Computed properties of Lu3InO6 (R-3)

Lu3InO6 was built from Lu3ScO6 (R-3; itself a constructed crystal) by replacing Sc by In.

Structure relaxed by r2SCAN in the program VASP. Also run on that structure: the hybrid HSE06 (VASP). Relaxed separately: PBEsol (VASP) and the machine-learned potential SevenNet-0.

Computing times, on virtual CPUs of a shared Intel Xeon server
Method | k-points | One run
r2SCAN (VASP) | 3×3×3 | 3.7 min on 4 CPUs
PBEsol (VASP) | 3×3×3 | 3.5 min on 2 CPUs
mBJ (VASP) | 3×3×3 | 8.8 min on 2 CPUs
r2SCAN-L (VASP) | 3×3×3 | 7.8 min on 2 CPUs
HSE06 (VASP) | 2×2×2 | 8.8 min on 16 CPUs
SevenNet-0 | n/a | under 1 s on 1 CPU
One run is the wall time to compute the 20-atom cell from scratch, at fixed geometry with those k-points, plus any analysis of its bands, orbitals and charges, which differs between methods.

data_Lu3InO6
_symmetry_space_group_name_H-M 'R-3'
_symmetry_Int_Tables_number 148
_cell_length_a 9.369
_cell_length_b 9.369
_cell_length_c 10.943
_cell_angle_alpha 90
_cell_angle_beta 90
_cell_angle_gamma 120
loop_
_atom_site_label
_atom_site_fract_x
_atom_site_fract_y
_atom_site_fract_z
O1 0.0249 0.2157 0.4022
O2 0.1875 0.1594 0.1277
In1 0 0 0
In2 0 0 0.5
Lu1 0.0404 0.2661 0.2072

Lu has 6 O at 2.17 to 2.31 Å; In has 6 O at 2.16 to 2.19 Å.

Property | r2SCAN | HSE06 | PBEsol | SevenNet-0
Band gap (eV) | 3.77 | 4.88 | 3.10 | n/a
Formation energy (eV/atom) | −3.373 | n/a | −3.130 | −3.182
Volume per atom (Å³) | 13.86 | n/a | 13.72 | 13.89
Bulk modulus (GPa) | n/a | n/a | n/a | 147
Harmonic-mean electron mass (m_e) | 0.392 | n/a | 0.378 | n/a

In r2SCAN the gap is indirect; the valence edge is mainly O p; the conduction edge is mainly O s, In s and Lu s.

At 0 K, SevenNet-0 finds no imaginary vibration at the zone centre.